Relaxed surfaces of SmVO4 (I41/a)

Miller indices refer to the conventional cell with roughly a = 5.1 Å, c = 11.5 Å. A slab's termination, or an adsorbate's site, needn't be the most stable one. Unless it was free, the lattice is the bulk crystal's, which may come from another functional.

A (001) slab with H added as an adsorbate (1 H, 16 O, 4 Sm and 4 V atoms, net moment 1 μB), relaxed in r2SCAN with the first 16 atoms held:
25
Lattice="5.0946 0 0 0 5.0946 0 0 0 25.8944" pbc="T T F"
O 1.164 2.998 6.511
O 3.93 4.644 6.511
V 0 3.821 7.416
Sm 2.547 1.274 7.465
O 0.804 0.019 8.303
O 4.291 2.528 8.303
O 3.287 0.01 9.36
O 1.807 2.537 9.36
Sm 0 1.274 10.247
V 2.547 3.821 10.251
O 3.814 3.118 11.168
O 1.281 4.523 11.168
O 3.814 0.571 12.227
O 1.281 1.976 12.227
V 2.547 1.274 13.143
Sm 0 3.821 13.148
O 3.284 2.59 13.95
O 1.669 0.147 14.172
O 4.238 5.053 15.007
O 0.808 2.691 15.104
V 0.331 1.065 15.797
Sm 2.65 3.725 15.881
O 1.454 0.413 16.889
O 4.036 2.002 16.866
H 3.413 1.384 17.274

A (001) slab (16 O, 4 Sm and 4 V atoms), relaxed in r2SCAN with the first 16 atoms held:
24
Lattice="5.0946 0 0 0 5.0946 0 0 0 25.8944" pbc="T T F"
O 1.164 2.998 6.511
O 3.93 4.644 6.511
V 0 3.821 7.416
Sm 2.547 1.274 7.465
O 0.804 0.019 8.303
O 4.291 2.528 8.303
O 3.287 0.01 9.36
O 1.807 2.537 9.36
Sm 0 1.274 10.247
V 2.547 3.821 10.251
O 3.814 3.118 11.168
O 1.281 4.523 11.168
O 3.814 0.571 12.227
O 1.281 1.976 12.227
V 2.547 1.274 13.143
Sm 0 3.821 13.148
O 3.288 2.557 14.035
O 1.807 5.085 14.034
O 0.803 2.567 15.092
O 4.29 5.076 15.091
Sm 2.547 3.821 15.928
V 5.093 1.274 15.979
O 1.162 0.451 16.883
O 3.928 2.097 16.882

A (001) slab (16 O, 4 Sm and 4 V atoms), relaxed in HSE06+D4 with the first 16 atoms held:
24
Lattice="5.0946 0 0 0 5.0946 0 0 0 25.8944" pbc="T T F"
O 1.164 2.998 6.511
O 3.93 4.644 6.511
V 0 3.821 7.416
Sm 2.547 1.274 7.465
O 0.804 0.019 8.303
O 4.291 2.528 8.303
O 3.287 0.01 9.36
O 1.807 2.537 9.36
Sm 0 1.274 10.247
V 2.547 3.821 10.251
O 3.814 3.118 11.168
O 1.281 4.523 11.168
O 3.814 0.571 12.227
O 1.281 1.976 12.227
V 2.547 1.274 13.143
Sm 0 3.821 13.148
O 3.282 2.552 14.018
O 1.812 5.09 14.018
O 0.803 2.56 15.076
O 4.291 5.081 15.076
Sm 2.547 3.821 15.892
V 0 1.274 15.954
O 1.152 0.454 16.845
O 3.943 2.093 16.845

A (001) slab with H added as an adsorbate (1 H, 16 O, 4 Sm and 4 V atoms, net moment 1 μB), relaxed in HSE06+D4 with the first 16 atoms held:
25
Lattice="5.0946 0 0 0 5.0946 0 0 0 25.8944" pbc="T T F"
O 1.164 2.998 6.511
O 3.93 4.644 6.511
V 0 3.821 7.416
Sm 2.547 1.274 7.465
O 0.804 0.019 8.303
O 4.291 2.528 8.303
O 3.287 0.01 9.36
O 1.807 2.537 9.36
Sm 0 1.274 10.247
V 2.547 3.821 10.251
O 3.814 3.118 11.168
O 1.281 4.523 11.168
O 3.814 0.571 12.227
O 1.281 1.976 12.227
V 2.547 1.274 13.143
Sm 0 3.821 13.148
O 3.285 2.573 13.94
O 1.677 0.147 14.15
O 4.248 5.042 15
O 0.817 2.683 15.08
V 0.324 1.074 15.777
Sm 2.643 3.735 15.848
O 4.029 2.007 16.83
O 1.433 0.413 16.855
H 3.411 1.395 17.245
